Relaxed surfaces of Li2BaGeTe4 (I-42m)

Miller indices refer to the conventional cell with roughly a = 7.6 Å, c = 8.7 Å. A slab's termination, or an adsorbate's site, needn't be the most stable one. Unless it was free, the lattice is the bulk crystal's, which may come from another functional.

A (100) slab (3 Ba, 3 Ge, 6 Li and 12 Te atoms), relaxed in r2SCAN+rVV10:
24
Lattice="7.5788 0 0 0 8.8235 0 0 0 26.3822" pbc="T T F"
Te 6.204 2.772 7.742
Te 1.375 6.051 7.742
Ge 0 4.412 9.157
Ba 0 0 9.432
Li 4.17 2.725 9.565
Li 3.409 6.099 9.565
Te 1.597 3.019 10.722
Te 5.982 5.805 10.722
Te 5.34 1.472 11.735
Te 2.238 7.352 11.735
Ge 3.789 0 13.191
Li 0 2.308 13.191
Ba 3.789 4.412 13.191
Li 0 6.516 13.191
Te 2.238 1.472 14.647
Te 5.34 7.352 14.647
Te 5.982 3.019 15.66
Te 1.597 5.805 15.66
Li 3.409 2.725 16.818
Li 4.17 6.099 16.818
Ba 0 0 16.951
Ge 0 4.412 17.226
Te 1.375 2.772 18.64
Te 6.204 6.051 18.64

A (110) slab (3 Ba, 3 Ge, 6 Li and 12 Te atoms), relaxed in r2SCAN+rVV10:
24
Lattice="6.9414 0 0 -1.3334 6.8121 0 0 0 31.8771" pbc="T T F"
Te 0.871 1.444 8.47
Li 1.139 6.168 8.729
Te -0.472 4.474 10.319
Ge 0.077 0.135 10.529
Te 4.419 0.083 10.6
Ba 2.971 3.289 10.661
Te 0.961 1.197 12.727
Li -0.456 3.59 13.162
Li 2.178 6.779 13.275
Te 3.878 4.557 13.811
Ba 0.071 0.065 15.939
Te 3.581 0.908 15.939
Ge 2.954 3.409 15.939
Te 0.383 3.702 15.939
Te 3.878 4.557 18.066
Li 2.178 6.779 18.602
Li -0.456 3.59 18.715
Te 0.961 1.197 19.15
Ba 2.971 3.289 21.216
Ge 0.077 0.135 21.348
Te 4.419 0.083 21.277
Te -0.472 4.474 21.558
Li 1.139 6.168 23.148
Te 0.871 1.444 23.407

A (211) slab (4 Ba, 4 Ge, 8 Li and 16 Te atoms), relaxed in r2SCAN+rVV10 with the first 13 atoms held:
32
Lattice="6.9414 0 0 1.4706 11.5382 0 0 0 27.764" pbc="T T F"
Te 7.877 7.487 11.918
Li 3.471 6.223 11.954
Te 6.312 11.298 12.318
Te 5.073 3.954 12.516
Ba 2.804 10.484 12.745
Li 0.667 3.206 13.536
Te 4.366 7.656 14.228
Ge 6.941 7.467 14.327
Li 4.804 0.19 15.118
Te 2.269 1.454 15.082
Te 0.704 5.265 15.482
Te 7.877 9.46 15.68
Ba 4.137 4.451 15.909
Te 7.037 8.076 7.859
Te 5 2.02 8.671
Ge 2.412 7.956 8.701
Te 3.4 5.68 9.012
Li 0.38 0.654 9.18
Te 3.652 10.05 9.271
Ba 6.862 4.92 9.602
Li 6.24 9.28 10.309
Ge 4.193 1.97 11.096
Te 1.601 2.185 11.127
Li 3.544 8.444 16.854
Ge 1.359 1.401 17.544
Te 5.697 1.634 17.592
Li 7.459 5.511 18.132
Te 5.076 6.677 18.661
Te 3.369 10.664 18.718
Ba 6.735 9.801 18.831
Te 2.222 3.445 18.89
Li 4.908 3.897 19.286

A (310) slab (5 Ba, 5 Ge, 10 Li and 20 Te atoms), relaxed in r2SCAN+rVV10 with the first 18 atoms held:
40
Lattice="8.8235 0 0 -4.4118 11.9832 0 0 0 29.1856" pbc="T T F"
Ge 0 0 12.196
Ba 4.412 0 12.196
Te 1.472 6.24 12.693
Te 2.94 10.084 13.146
Li 2.206 3.595 13.394
Li 6.618 3.595 13.394
Te -1.472 9.089 13.643
Te 1.472 0.95 14.096
Ge 0 7.19 14.593
Ba 4.412 7.19 14.593
Te 5.884 1.447 15.09
Te -1.472 5.29 15.543
Li -2.206 10.785 15.791
Li 2.206 10.785 15.791
Te 2.94 4.296 16.04
Te 1.472 8.14 16.492
Ba 0 2.397 16.989
Ge 4.412 2.397 16.989
Te 6.046 4.4 7.783
Te 2.721 6.804 8.763
Li 5.424 2.216 9.115
Ge 4.399 5.071 9.643
Ba 0.049 4.751 9.82
Te -2.926 11.137 10.279
Te 3.106 2.942 10.534
Li 2.727 8.117 11.127
Li -2.567 8.615 11.197
Te 7.297 1.891 11.26
Te 5.878 5.952 11.613
Te -3.107 8.584 17.51
Li 6.296 5.986 17.916
Li 2.817 6.321 18.098
Te 2.961 0.63 18.265
Te 2.857 11.446 18.468
Te 5.918 3.506 18.847
Ba -0.077 9.465 19.287
Ge 4.33 9.538 19.548
Li 5.379 1.079 19.718
Te 2.767 7.708 20.458
Te -2.798 10.484 21.155
